Relaxed structures from a DFT study of an adlayer of NH2 on Si-terminated TaSi2(10-12)

They can include metastable forms and reference structures, such as a clean host or a free molecule. Learned potentials proposed many of the starting structures, and made any amorphous part.

A slab (H42N21Si60Ta27), relaxed in rev-vdW-DF2 with the first 45 atoms held:
150
Lattice="14.3049 0 0 -4.6427 10.6756 0 0 0 25" pbc="T T F"
Si 10.787 1.638 6
Si 6.519 2.264 6.038
Si -0.298 5.197 6
Si 9.74 5.822 6.038
Si 2.923 8.755 6
Si -1.344 9.381 6.038
Si 13.721 0.529 6.488
Si 2.636 4.087 6.488
Si 5.857 7.646 6.488
Ta 8.317 0.564 6.88
Si 4.068 1.101 6.86
Ta 11.538 4.123 6.88
Si 7.289 4.66 6.86
Ta 0.454 7.681 6.88
Si 10.509 8.218 6.86
Ta 0.257 3.004 7.31
Ta 3.478 6.563 7.31
Ta 6.698 10.121 7.31
Ta 1.67 0.107 7.74
Ta 4.891 3.665 7.74
Ta 8.112 7.224 7.74
Si 9.069 3.049 7.759
Si -2.015 6.607 7.759
Si 1.205 10.166 7.759
Si 12.182 1.921 8.132
Si 1.098 5.48 8.132
Si 4.319 9.038 8.132
Si 6.761 2.045 8.581
Si 2.493 2.671 8.62
Si 9.981 5.604 8.581
Si 5.714 6.229 8.62
Si -1.103 9.162 8.581
Si 8.935 9.788 8.62
Si 9.695 0.936 9.069
Si -1.389 4.494 9.069
Si 1.831 8.053 9.069
Si 0.042 1.508 9.442
Si 3.263 5.067 9.442
Si 6.483 8.625 9.442
Ta 4.291 0.971 9.461
Ta 7.512 4.53 9.461
Ta 10.733 8.088 9.461
Ta 10.536 3.411 9.891
Ta -0.548 6.97 9.891
Ta 2.672 10.528 9.891
Ta 11.947 0.502 10.337
Ta 0.869 4.042 10.282
Ta 4.09 7.659 10.325
Si 5.087 3.458 10.35
Si 8.303 7.022 10.368
Si -2.823 10.545 10.374
Si 8.164 2.318 10.648
Si 11.394 5.888 10.647
Si 0.333 9.453 10.644
Si 12.786 3.057 11.239
Si 6.004 5.969 11.237
Si 1.722 6.606 11.202
Si 9.221 9.51 11.185
Si 2.67 2.407 11.258
Si 4.891 10.197 11.275
Si 5.63 1.328 11.619
Si 8.809 4.922 11.658
Si -2.181 8.483 11.668
Si 10.298 1.867 11.962
Ta 3.503 4.947 12.011
Si 2.486 9.054 11.975
Si -0.655 5.375 12.066
Ta 6.644 8.491 12.148
Ta 0.256 1.371 12.185
Ta 3.425 0.167 12.382
Ta 6.596 3.621 12.526
Ta 9.852 7.157 12.546
Ta 0.163 7.985 12.709
Ta 7.838 1.007 12.798
Ta 11.137 4.607 12.775
Si 4.404 7.24 12.839
Si 12.266 0.544 12.935
Si 1.099 3.801 12.908
Si 4.07 2.765 13.263
H 8.707 9.239 13.49
Si 9.135 3.152 13.551
Si -1.851 6.771 13.581
Si 1.108 10.223 13.595
N 7.797 9.63 13.722
Si 7.386 6.688 13.798
N 6.511 5.115 14.215
H 5.486 5.274 14.17
N 6.671 2.22 14.308
Si -0.904 2.362 14.348
Si 2.521 5.654 14.266
N 10.018 5.733 14.331
N 10.233 8.611 14.322
Si 5.2 9.364 14.253
Si -3.651 10.47 14.258
N 3.835 8.188 14.441
H 2.907 8.635 14.419
N 12.36 3.862 14.522
H -1.498 9.33 14.535
N -1.874 10.294 14.501
N 8.83 0.153 14.636
N 11.835 1.318 14.636
N 1.23 6.965 14.558
H 5.778 1.866 14.662
N 1.448 4.257 14.72
H 9.156 5.339 14.711
H 7.605 9.521 14.721
H 10.992 1.902 14.758
H -1.337 4.634 14.813
H -3.281 8.197 14.844
H 2.12 3.484 14.993
H 0.434 6.509 15.025
H 9.469 8.53 15.006
H 9.383 0.87 15.113
N 3.721 2.624 15.053
H 7.117 2.665 15.116
H 6.763 4.724 15.13
H 10.49 6.173 15.127
H 1.546 7.68 15.225
H 3.135 0.126 15.309
H 11.751 3.693 15.335
H 3.875 7.551 15.273
H 3.449 10.535 15.291
H 11.809 0.599 15.376
N 9.373 3.015 15.363
H 0.692 4.187 15.43
N -1.759 6.708 15.416
N 1.306 10.079 15.413
H 3.87 1.726 15.517
H 4.137 3.351 15.644
N 7.726 7.074 15.585
H 9.734 3.842 15.843
N 3.438 5.869 15.83
N 6.032 9.384 15.841
H 6.191 0.25 15.941
H 4.351 5.416 15.896
H 8.679 6.944 15.929
H -1.264 7.446 15.918
H 0.548 9.607 15.915
N -0.251 2.565 15.998
H 8.696 2.561 15.98
H -2.198 6.066 16.086
H 6.646 8.584 16.055
N -3.973 10.666 16.051
H 0.468 1.889 16.287
H 7.112 6.595 16.251
H 14.001 0.053 16.362
H 5.426 9.595 16.637
H -3.546 9.89 16.569
H -0.976 2.59 16.72
H 2.908 5.644 16.678

A slab (H44N22Si60Ta27), relaxed in rev-vdW-DF2 with the first 45 atoms held:
153
Lattice="14.3049 0 0 -4.6427 10.6756 0 0 0 25" pbc="T T F"
Si 10.787 1.638 6
Si 6.519 2.264 6.038
Si -0.298 5.197 6
Si 9.74 5.822 6.038
Si 2.923 8.755 6
Si -1.344 9.381 6.038
Si 13.721 0.529 6.488
Si 2.636 4.087 6.488
Si 5.857 7.646 6.488
Ta 8.317 0.564 6.88
Si 4.068 1.101 6.86
Ta 11.538 4.123 6.88
Si 7.289 4.66 6.86
Ta 0.454 7.681 6.88
Si 10.509 8.218 6.86
Ta 0.257 3.004 7.31
Ta 3.478 6.563 7.31
Ta 6.698 10.121 7.31
Ta 1.67 0.107 7.74
Ta 4.891 3.665 7.74
Ta 8.112 7.224 7.74
Si 9.069 3.049 7.759
Si -2.015 6.607 7.759
Si 1.205 10.166 7.759
Si 12.182 1.921 8.132
Si 1.098 5.48 8.132
Si 4.319 9.038 8.132
Si 6.761 2.045 8.581
Si 2.493 2.671 8.62
Si 9.981 5.604 8.581
Si 5.714 6.229 8.62
Si -1.103 9.162 8.581
Si 8.935 9.788 8.62
Si 9.695 0.936 9.069
Si -1.389 4.494 9.069
Si 1.831 8.053 9.069
Si 0.042 1.508 9.442
Si 3.263 5.067 9.442
Si 6.483 8.625 9.442
Ta 4.291 0.971 9.461
Ta 7.512 4.53 9.461
Ta 10.733 8.088 9.461
Ta 10.536 3.411 9.891
Ta -0.548 6.97 9.891
Ta 2.672 10.528 9.891
Si 5.095 3.483 10.348
Ta 4.081 7.642 10.327
Si -2.804 10.573 10.339
Ta 11.934 0.509 10.355
Ta 0.861 4.046 10.354
Si 8.27 7.023 10.387
Si 11.427 5.878 10.629
Si 0.336 9.471 10.65
Si 8.177 2.304 10.665
Si 12.741 2.991 11.232
Si 1.678 6.577 11.248
Si 9.177 9.494 11.192
Si 6.05 6.016 11.283
Si 4.94 10.15 11.317
Si 2.646 2.475 11.352
Si 8.881 4.893 11.542
Si -2.184 8.5 11.608
Si 5.604 1.347 11.657
Ta 0.295 1.277 11.92
Si 10.331 1.837 11.986
Ta 3.627 5.078 11.978
Si 2.494 9.074 12.014
Si -0.739 5.482 12.103
Ta 6.734 8.511 12.278
Ta 3.355 0.198 12.408
Ta 9.911 7.23 12.436
Ta 6.635 3.654 12.52
Ta 0.101 8.033 12.719
Ta 7.845 0.996 12.804
Ta 11.092 4.643 12.794
Si 4.448 7.377 12.901
Si 12.522 0.198 13.013
Si 0.253 3.614 13.106
Si 4.113 2.895 13.234
Si 9.125 3.153 13.55
Si -1.934 6.863 13.641
Si 1.091 10.247 13.616
Si 2.419 5.725 14.145
N 9.734 5.818 14.112
N 10.037 8.653 14.098
H 5.64 5.203 14.165
N 6.677 2.228 14.29
N 6.673 5.14 14.309
H 8.795 5.442 14.263
H 9.017 8.582 14.272
Si 5.473 9.48 14.336
Si -4.057 10.516 14.425
H 11.242 1.804 14.451
N 1.348 4.307 14.536
N 1.169 7.069 14.499
N 3.98 8.349 14.529
H -1.896 9.381 14.486
N -2.216 10.364 14.503
N 8.994 0.247 14.613
N 12.144 1.336 14.62
H 5.786 1.858 14.629
H 1.409 2.035 14.602
H 3.082 8.851 14.559
Si 6.941 6.958 14.734
H 2.09 3.63 14.834
N 11.941 3.978 14.798
Si -0.986 2.71 14.938
H 10.509 8.224 14.908
H 9.529 1.01 15.035
N 3.736 2.687 15.024
H 10.102 6.064 15.034
H 7.125 2.655 15.105
H 0.425 6.647 15.074
H 1.565 7.817 15.084
N 0.663 1.61 15.162
H 6.774 4.643 15.207
H -1.948 4.815 15.222
H 4.03 7.705 15.33
H 3.687 10.629 15.342
H 2.838 0.087 15.357
H 11.975 0.653 15.391
H 3.823 1.731 15.38
N 9.247 3.135 15.382
H 11.155 3.689 15.401
H 0.757 4.441 15.377
N 1.316 10.065 15.422
N -1.912 6.848 15.46
H 4.339 3.273 15.613
H 9.284 4.055 15.827
N 3.112 5.82 15.831
H 6.345 0.182 15.944
H 9.186 7.291 15.873
H -1.49 7.65 15.93
H 0.5 9.719 15.938
N 6.258 9.743 15.922
H 8.659 2.536 15.964
H 4.875 6.333 15.993
N 8.185 7.247 16.011
H 1.024 1.561 16.131
H -2.601 6.427 16.094
N 5.803 6.755 16.109
N 9.558 10.137 16.05
H 3.447 4.917 16.179
H 7.02 9.118 16.202
H 9.044 9.278 16.239
H 2.43 6.147 16.524
H 13.846 0.197 16.659
N -0.8 3.135 16.651
H 5.657 9.945 16.725
H 5.715 7.542 16.75
H 7.958 6.768 16.885
H -1.512 3.667 17.143
H -0.183 2.663 17.306

A slab (H44N22Si60Ta27), relaxed in rev-vdW-DF2 with the first 45 atoms held:
153
Lattice="14.3049 0 0 -4.6427 10.6756 0 0 0 25" pbc="T T F"
Si 10.787 1.638 6
Si 6.519 2.264 6.038
Si -0.298 5.197 6
Si 9.74 5.822 6.038
Si 2.923 8.755 6
Si -1.344 9.381 6.038
Si 13.721 0.529 6.488
Si 2.636 4.087 6.488
Si 5.857 7.646 6.488
Ta 8.317 0.564 6.88
Si 4.068 1.101 6.86
Ta 11.538 4.123 6.88
Si 7.289 4.66 6.86
Ta 0.454 7.681 6.88
Si 10.509 8.218 6.86
Ta 0.257 3.004 7.31
Ta 3.478 6.563 7.31
Ta 6.698 10.121 7.31
Ta 1.67 0.107 7.74
Ta 4.891 3.665 7.74
Ta 8.112 7.224 7.74
Si 9.069 3.049 7.759
Si -2.015 6.607 7.759
Si 1.205 10.166 7.759
Si 12.182 1.921 8.132
Si 1.098 5.48 8.132
Si 4.319 9.038 8.132
Si 6.761 2.045 8.581
Si 2.493 2.671 8.62
Si 9.981 5.604 8.581
Si 5.714 6.229 8.62
Si -1.103 9.162 8.581
Si 8.935 9.788 8.62
Si 9.695 0.936 9.069
Si -1.389 4.494 9.069
Si 1.831 8.053 9.069
Si 0.042 1.508 9.442
Si 3.263 5.067 9.442
Si 6.483 8.625 9.442
Ta 4.291 0.971 9.461
Ta 7.512 4.53 9.461
Ta 10.733 8.088 9.461
Ta 10.536 3.411 9.891
Ta -0.548 6.97 9.891
Ta 2.672 10.528 9.891
Ta 11.932 0.508 10.287
Si 5.076 3.385 10.317
Ta 0.857 4.067 10.326
Si 8.243 6.999 10.384
Ta 4.069 7.666 10.396
Si -2.835 10.534 10.369
Si 11.361 5.851 10.744
Si 0.175 9.436 10.748
Si 8.167 2.334 10.756
Si 2.818 2.413 11.077
Si 9.225 9.545 11.104
Si 4.929 10.267 11.104
Si 5.912 6.033 11.174
Si 12.769 3.033 11.298
Si 1.726 6.599 11.297
Si 5.671 1.234 11.677
Si 8.945 4.884 11.682
Si -2.184 8.359 11.74
Ta 3.585 4.792 11.994
Si -0.818 5.487 11.987
Ta 6.685 8.555 11.988
Si 2.255 9.104 11.975
Si 10.271 2.014 12.149
Ta 0.226 1.314 12.185
Ta 6.601 3.855 12.378
Ta 3.293 0.258 12.458
Ta 9.764 7.334 12.496
Si 12.028 0.338 12.834
Si 1.257 3.867 12.809
Ta 7.972 0.794 12.853
Ta 11.211 4.356 12.935
Ta 0.123 7.909 12.915
Si 4.266 8.688 13.068
H 5.236 2.601 13.436
Si 6.861 6.41 13.45
H -2.974 9.733 13.405
Si 3 2.531 13.601
N 4.653 3.472 13.582
Si 9.011 9.534 13.647
N -3.612 10.505 13.718
Si -2.196 6.546 13.84
N 3.361 5.622 14.058
Si 5.45 10.455 14.056
N 8.52 6.455 14.182
N 0.851 4.802 14.322
H -0.136 5.082 14.327
H 5.884 1.24 14.369
N -0.258 2.012 14.415
H 8.995 5.573 14.373
H 4.272 6.016 14.374
Si 1.995 6.749 14.407
H 4.857 3.93 14.474
H 1.306 0.205 14.632
N 6.477 0.439 14.608
N 10.86 7.641 14.589
Si 8.536 2.559 14.66
N 7.153 3.741 14.71
H 3.184 4.822 14.684
N 3.431 8.074 14.678
Si 0.703 9.689 14.69
H 0.62 2.316 14.843
N -0.899 10.567 14.75
H 13.791 1.144 14.92
Si 12.704 3.198 14.89
N 9.876 3.784 14.864
N -0.892 7.223 14.928
H -3.18 8.581 14.9
N 5.92 6.565 15.028
H 8.515 7.066 15.008
H -1.568 9.875 15.103
H 1.015 4.267 15.184
H 7.364 4.617 15.199
H 3.039 8.877 15.191
H 11.491 1.26 15.271
H 6.42 3.285 15.268
H 4.152 7.642 15.275
H 3.632 0.716 15.361
N 2.918 2.813 15.441
H 10.38 7.191 15.376
H 6.104 7.509 15.401
N 8.727 9.692 15.417
H 6.913 0.67 15.518
H 10.512 3.211 15.47
H 9.582 4.51 15.535
H -0.164 6.724 15.466
H -1.284 7.898 15.59
H 7.774 9.456 15.72
H 6.136 5.905 15.786
N 5.712 9.859 15.771
N 11.738 2.044 15.888
H 2.118 2.532 16.012
H 3.758 2.738 16.024
H 9.407 9.319 16.085
N 1.698 6.516 16.194
H 4.843 9.535 16.206
N 8.299 1.925 16.34
N -0.893 3.966 16.375
H -0.774 4.98 16.388
N 1.111 9.336 16.394
H 6.11 10.551 16.412
H 1.812 5.562 16.543
H 8.995 1.228 16.616
H 12.282 1.656 16.666
H 2.225 7.142 16.804
H 0.769 8.475 16.818
H 8.257 2.624 17.089
H 1.069 10.105 17.066
H -1.427 3.728 17.214

A slab (H44N22Si60Ta27), relaxed in rev-vdW-DF2 with the first 45 atoms held:
153
Lattice="14.3049 0 0 -4.6427 10.6756 0 0 0 25" pbc="T T F"
Si 10.787 1.638 6
Si 6.519 2.264 6.038
Si -0.298 5.197 6
Si 9.74 5.822 6.038
Si 2.923 8.755 6
Si -1.344 9.381 6.038
Si 13.721 0.529 6.488
Si 2.636 4.087 6.488
Si 5.857 7.646 6.488
Ta 8.317 0.564 6.88
Si 4.068 1.101 6.86
Ta 11.538 4.123 6.88
Si 7.289 4.66 6.86
Ta 0.454 7.681 6.88
Si 10.509 8.218 6.86
Ta 0.257 3.004 7.31
Ta 3.478 6.563 7.31
Ta 6.698 10.121 7.31
Ta 1.67 0.107 7.74
Ta 4.891 3.665 7.74
Ta 8.112 7.224 7.74
Si 9.069 3.049 7.759
Si -2.015 6.607 7.759
Si 1.205 10.166 7.759
Si 12.182 1.921 8.132
Si 1.098 5.48 8.132
Si 4.319 9.038 8.132
Si 6.761 2.045 8.581
Si 2.493 2.671 8.62
Si 9.981 5.604 8.581
Si 5.714 6.229 8.62
Si -1.103 9.162 8.581
Si 8.935 9.788 8.62
Si 9.695 0.936 9.069
Si -1.389 4.494 9.069
Si 1.831 8.053 9.069
Si 0.042 1.508 9.442
Si 3.263 5.067 9.442
Si 6.483 8.625 9.442
Ta 4.291 0.971 9.461
Ta 7.512 4.53 9.461
Ta 10.733 8.088 9.461
Ta 10.536 3.411 9.891
Ta -0.548 6.97 9.891
Ta 2.672 10.528 9.891
Ta 0.875 4.031 10.297
Ta 4.06 7.619 10.29
Ta 11.957 0.5 10.361
Si 5.058 3.463 10.43
Si 8.244 7.008 10.423
Si -2.793 10.554 10.371
Si 8.2 2.348 10.632
Si 11.411 5.899 10.66
Si 0.306 9.429 10.658
Si 2.779 2.414 11.21
Si 12.811 3.033 11.223
Si 4.941 10.181 11.209
Si 5.96 5.938 11.325
Si 1.656 6.603 11.257
Si 9.214 9.494 11.293
Si 5.64 1.377 11.627
Si 8.873 4.918 11.624
Si -2.231 8.441 11.61
Si 10.308 1.895 11.933
Si 2.425 8.982 11.934
Ta 0.328 1.38 12.038
Ta 3.413 4.987 12.077
Si -0.722 5.433 12.114
Ta 6.594 8.486 12.127
Ta 3.484 0.136 12.511
Ta 6.761 3.641 12.501
Ta 9.905 7.237 12.48
Ta 7.933 0.9 12.695
Ta 11.153 4.398 12.697
Si 4.331 7.365 12.827
Ta -0.01 8.096 12.818
Si 0.937 3.98 12.986
Si 12.466 0.161 13.059
Si -2.115 6.627 13.627
Si 1.258 10.279 13.627
Si 9.04 3.159 13.668
N 1.273 0.162 13.868
Si -0.801 2.613 13.936
N 4.002 3.861 13.934
H 4.933 4.326 13.925
Si 4.233 2.059 14.136
N 6.975 7.251 14.106
H 2.255 0.079 14.231
H 10.674 1.581 14.206
Si 7.484 5.507 14.22
Si 10.132 9.163 14.197
Si 5.612 9.84 14.173
N -1.12 9.334 14.306
N 11.241 0.755 14.429
Si 2.451 6.11 14.434
H 2.81 8.611 14.427
N 9.169 6.17 14.502
H 6.022 7.259 14.474
N 3.425 7.788 14.454
N 8.742 0.086 14.63
H 0.912 0.819 14.569
N 5.961 2.535 14.578
N 12.112 3.6 14.579
H 9.859 5.427 14.643
H -1.994 8.894 14.613
N 8.629 10.065 14.643
N 0.918 7.073 14.684
H 6.634 1.799 14.8
H 3.652 4.239 14.825
N 1.383 4.452 14.773
H 7.544 7.768 14.784
H 0.169 6.459 15.013
H -1.801 4.4 15.113
H 3.379 10.233 15.146
H 11.499 3.076 15.216
H 1.943 3.673 15.159
H 7.937 9.523 15.19
H -0.665 9.67 15.16
H 13.531 0.194 15.26
H 9.061 0.838 15.261
H 5.964 3.228 15.34
H 9.245 6.805 15.313
H 4.001 7.883 15.298
H 11.612 0.854 15.38
H 0.572 4.537 15.401
N -1.837 6.326 15.447
N 9.258 2.837 15.5
H 1.102 7.725 15.454
N 1.476 10.097 15.465
N -0.268 2.089 15.627
N 3.329 2.008 15.732
H 0.73 2.122 15.867
N 6.823 5.262 15.909
N 10.422 8.756 15.929
N 6.025 9.227 15.853
H 6.123 0.293 16.002
H 8.397 2.567 15.992
H 9.624 3.642 16.02
N 3.218 5.796 16.042
H 11.618 6.089 15.968
H -1.366 7.065 15.978
H 0.944 9.423 16.024
H 3.135 1.063 16.076
H 5.974 8.249 16.131
H 4.214 5.971 16.199
H -3.103 8.165 16.207
H -0.774 2.516 16.407
H 7.182 4.428 16.381
H 3.752 2.522 16.515
H 2.934 5 16.612
H 7.01 6.036 16.558
H 5.614 9.783 16.608
H -4.086 9.436 16.665

A slab (H44N22Si60Ta27), relaxed in rev-vdW-DF2 with the first 45 atoms held:
153
Lattice="14.3049 0 0 -4.6427 10.6756 0 0 0 25" pbc="T T F"
Si 10.787 1.638 6
Si 6.519 2.264 6.038
Si -0.298 5.197 6
Si 9.74 5.822 6.038
Si 2.923 8.755 6
Si -1.344 9.381 6.038
Si 13.721 0.529 6.488
Si 2.636 4.087 6.488
Si 5.857 7.646 6.488
Ta 8.317 0.564 6.88
Si 4.068 1.101 6.86
Ta 11.538 4.123 6.88
Si 7.289 4.66 6.86
Ta 0.454 7.681 6.88
Si 10.509 8.218 6.86
Ta 0.257 3.004 7.31
Ta 3.478 6.563 7.31
Ta 6.698 10.121 7.31
Ta 1.67 0.107 7.74
Ta 4.891 3.665 7.74
Ta 8.112 7.224 7.74
Si 9.069 3.049 7.759
Si -2.015 6.607 7.759
Si 1.205 10.166 7.759
Si 12.182 1.921 8.132
Si 1.098 5.48 8.132
Si 4.319 9.038 8.132
Si 6.761 2.045 8.581
Si 2.493 2.671 8.62
Si 9.981 5.604 8.581
Si 5.714 6.229 8.62
Si -1.103 9.162 8.581
Si 8.935 9.788 8.62
Si 9.695 0.936 9.069
Si -1.389 4.494 9.069
Si 1.831 8.053 9.069
Si 0.042 1.508 9.442
Si 3.263 5.067 9.442
Si 6.483 8.625 9.442
Ta 4.291 0.971 9.461
Ta 7.512 4.53 9.461
Ta 10.733 8.088 9.461
Ta 10.536 3.411 9.891
Ta -0.548 6.97 9.891
Ta 2.672 10.528 9.891
Ta 0.86 4.045 10.279
Ta 4.08 7.647 10.294
Ta 11.963 0.507 10.388
Si 5.107 3.474 10.364
Si 8.258 7.023 10.386
Si -2.819 10.559 10.353
Si 0.333 9.457 10.648
Si 8.178 2.317 10.663
Si 11.401 5.876 10.651
Si 2.689 2.437 11.24
Si 1.708 6.603 11.208
Si 9.271 9.521 11.185
Si 12.74 3.058 11.292
Si 6.003 5.969 11.309
Si 4.925 10.163 11.259
Si 5.607 1.327 11.626
Si 8.835 4.965 11.65
Si -2.177 8.503 11.638
Si 10.323 1.804 11.925
Ta 0.283 1.433 11.97
Ta 3.515 4.971 12.017
Si 2.476 9.042 11.997
Si -0.676 5.406 12.074
Ta 6.673 8.537 12.169
Ta 3.4 0.184 12.37
Ta 9.881 7.273 12.419
Ta 6.655 3.58 12.573
Ta 0.125 7.99 12.71
Ta 7.808 0.958 12.783
Ta 11.1 4.609 12.845
Si 4.426 7.295 12.826
Si 1.004 3.771 12.925
Si 8.138 10.628 13.154
Si 4.037 2.791 13.283
Si 9.225 2.995 13.591
Si -1.925 6.781 13.579
Si 1.06 10.207 13.615
H 11.362 1.653 14.162
H 6.07 5.539 14.182
Si 2.493 5.678 14.241
N 7.142 7.651 14.235
N 6.645 2.159 14.317
N 6.943 4.995 14.322
H -1.928 9.264 14.28
Si 5.336 9.501 14.255
H 1.408 1.679 14.371
Si 8.319 6.223 14.373
N -2.356 10.205 14.361
N 1.237 7.009 14.549
N 4.024 8.206 14.489
N 10.085 8.319 14.458
H 3.092 8.641 14.55
N 8.796 0.128 14.604
N 12.17 1.163 14.595
H 5.741 1.796 14.63
N 12.343 3.863 14.57
H 7.664 8.437 14.633
Si -0.819 2.411 14.739
Si -4.191 10.167 14.659
N 1.374 4.316 14.777
H -1.39 4.682 14.818
N 9.951 5.284 14.759
H 6.364 7.478 14.889
H -3.35 8.011 14.924
H 9.231 0.948 15.061
N 0.695 1.353 15.056
N 3.66 2.573 15.077
H 2.022 3.563 15.11
H 0.45 6.597 15.072
H 7.084 2.523 15.168
H 6.851 4.514 15.226
H 10.458 6.037 15.23
H 1.589 7.765 15.15
H 9.398 8.018 15.172
H -1.899 10.631 15.177
H 4.07 7.521 15.279
H 3.444 10.445 15.255
H 11.814 0.618 15.407
N 9.412 2.701 15.416
H 11.693 3.8 15.365
N -1.711 6.707 15.413
N 1.319 10.001 15.428
H 3.866 1.642 15.452
H 0.636 4.416 15.494
H 9.799 4.542 15.464
H 4.091 3.262 15.704
H 4.371 5.314 15.727
N 3.493 5.835 15.757
H 10.301 2.643 15.912
H -1.304 7.522 15.876
H 0.519 9.59 15.92
N 6.093 9.664 15.903
H 6.241 0.159 15.957
H 1.135 1.439 15.986
H 8.657 2.521 16.078
H -2.25 6.172 16.107
N 8.348 6.64 16.195
H 6.839 9.076 16.272
N 9.685 9.988 16.385
N -0.697 2.872 16.493
H 3.02 5.628 16.642
H 7.469 6.922 16.637
H 5.433 9.866 16.656
H 8.83 6.009 16.84
H 9.339 9.1 16.752
H 13.907 0.085 16.899
H -1.362 3.479 16.968
H -0.119 2.394 17.182

A slab (H48N24Si60Ta27), relaxed in rev-vdW-DF2 with the first 45 atoms held:
159
Lattice="14.3049 0 0 -4.6427 10.6756 0 0 0 25" pbc="T T F"
Si 10.787 1.638 6
Si 6.519 2.264 6.038
Si -0.298 5.197 6
Si 9.74 5.822 6.038
Si 2.923 8.755 6
Si -1.344 9.381 6.038
Si 13.721 0.529 6.488
Si 2.636 4.087 6.488
Si 5.857 7.646 6.488
Ta 8.317 0.564 6.88
Si 4.068 1.101 6.86
Ta 11.538 4.123 6.88
Si 7.289 4.66 6.86
Ta 0.454 7.681 6.88
Si 10.509 8.218 6.86
Ta 0.257 3.004 7.31
Ta 3.478 6.563 7.31
Ta 6.698 10.121 7.31
Ta 1.67 0.107 7.74
Ta 4.891 3.665 7.74
Ta 8.112 7.224 7.74
Si 9.069 3.049 7.759
Si -2.015 6.607 7.759
Si 1.205 10.166 7.759
Si 12.182 1.921 8.132
Si 1.098 5.48 8.132
Si 4.319 9.038 8.132
Si 6.761 2.045 8.581
Si 2.493 2.671 8.62
Si 9.981 5.604 8.581
Si 5.714 6.229 8.62
Si -1.103 9.162 8.581
Si 8.935 9.788 8.62
Si 9.695 0.936 9.069
Si -1.389 4.494 9.069
Si 1.831 8.053 9.069
Si 0.042 1.508 9.442
Si 3.263 5.067 9.442
Si 6.483 8.625 9.442
Ta 4.291 0.971 9.461
Ta 7.512 4.53 9.461
Ta 10.733 8.088 9.461
Ta 10.536 3.411 9.891
Ta -0.548 6.97 9.891
Ta 2.672 10.528 9.891
Ta 11.943 0.524 10.341
Si 5.047 3.413 10.348
Ta 0.851 4.083 10.314
Ta 4.052 7.644 10.318
Si -2.821 10.516 10.34
Si 8.279 6.952 10.359
Si 0.295 9.438 10.69
Si 8.15 2.329 10.78
Si 11.353 5.868 10.769
Si 2.8 2.421 11.069
Si 5.999 5.993 11.073
Si 9.249 9.51 11.074
Si 12.786 3.027 11.292
Si 1.675 6.615 11.292
Si 4.897 10.209 11.305
Si 5.695 1.312 11.674
Si 8.902 4.84 11.733
Si -2.239 8.379 11.658
Ta 0.31 1.268 12.121
Si 10.235 2.024 12.098
Ta 3.495 4.863 12.125
Si -0.853 5.588 12.058
Ta 6.675 8.438 12.093
Si 2.293 9.199 12.079
Ta 3.384 0.221 12.365
Ta 6.549 3.853 12.42
Ta 9.766 7.363 12.444
Si 12.318 0.101 12.793
Si 1.183 3.691 12.764
Si 4.338 7.421 12.798
Ta -0.001 7.981 12.836
Ta 11.227 4.374 12.919
Ta 7.894 0.88 12.965
Si 2.965 2.422 13.621
H 5.165 2.658 13.62
Si 6.019 6.097 13.609
H 8.255 6.274 13.578
H -2.577 9.61 13.616
Si 9.504 9.586 13.634
N 4.517 3.484 13.713
N 7.598 7.077 13.772
N -3.129 10.492 13.762
H 10.897 1.421 14.315
N -0.281 1.811 14.324
H 0.107 5.268 14.322
N 2.774 5.43 14.338
H 3.064 8.841 14.258
Si 5.892 9.623 14.264
N -0.072 10.25 14.332
N 11.456 0.559 14.422
N 0.266 4.247 14.404
N 3.358 7.86 14.373
Si -1.332 3.301 14.475
Si 1.756 6.939 14.452
H 0.403 9.293 14.466
H 1.698 0.208 14.695
Si 8.529 2.629 14.705
H 4.652 3.852 14.659
N 7.257 3.867 14.711
H 7.785 7.541 14.669
N -1.305 7.56 14.713
N 4.356 10.441 14.71
H 0.611 2.055 14.755
N 9.954 3.78 14.797
H 3.647 5.696 14.799
Si -2.501 6.14 14.75
N 10.245 7.037 14.764
Si 6.122 0.505 14.861
H 13.721 0.981 14.86
H 2.466 4.6 14.863
H -1.841 8.387 15.015
H 7.51 4.766 15.131
H 9.538 6.376 15.105
H -0.77 10.253 15.1
H 6.44 3.538 15.236
H 0.849 4.04 15.232
H 3.947 7.71 15.209
H 3.738 9.826 15.239
H 12.033 0.621 15.268
H 9.252 0.47 15.427
H 10.667 3.281 15.353
H 9.699 4.544 15.441
H 10.124 7.873 15.357
N 9.24 9.795 15.447
N 2.604 2.675 15.453
N 5.653 6.151 15.473
H -0.655 7.368 15.495
N 6.415 8.947 15.849
H 1.987 2.011 15.935
H 3.506 2.615 15.944
H 5.103 5.381 15.872
H 8.402 9.353 15.853
N 5.377 1.764 15.981
H 6.495 6.18 16.063
H 5.969 8.044 16.056
H 10.011 9.811 16.122
N 12.554 3.015 16.183
N 1.316 6.824 16.196
N 1.903 9.954 16.175
N 8.789 2.077 16.426
N -2.439 5.813 16.546
H 4.742 1.301 16.646
H 6.133 2.121 16.577
H 6.224 9.583 16.632
H 12.118 3.771 16.72
H 1.384 7.731 16.665
H 13.15 2.437 16.777
H 1.816 6.136 16.766
H 1.101 9.827 16.806
H 2.67 10.238 16.795
H -1.497 5.627 16.908
H 8.087 1.56 16.952
H 9.344 2.643 17.072
H -2.806 6.597 17.098
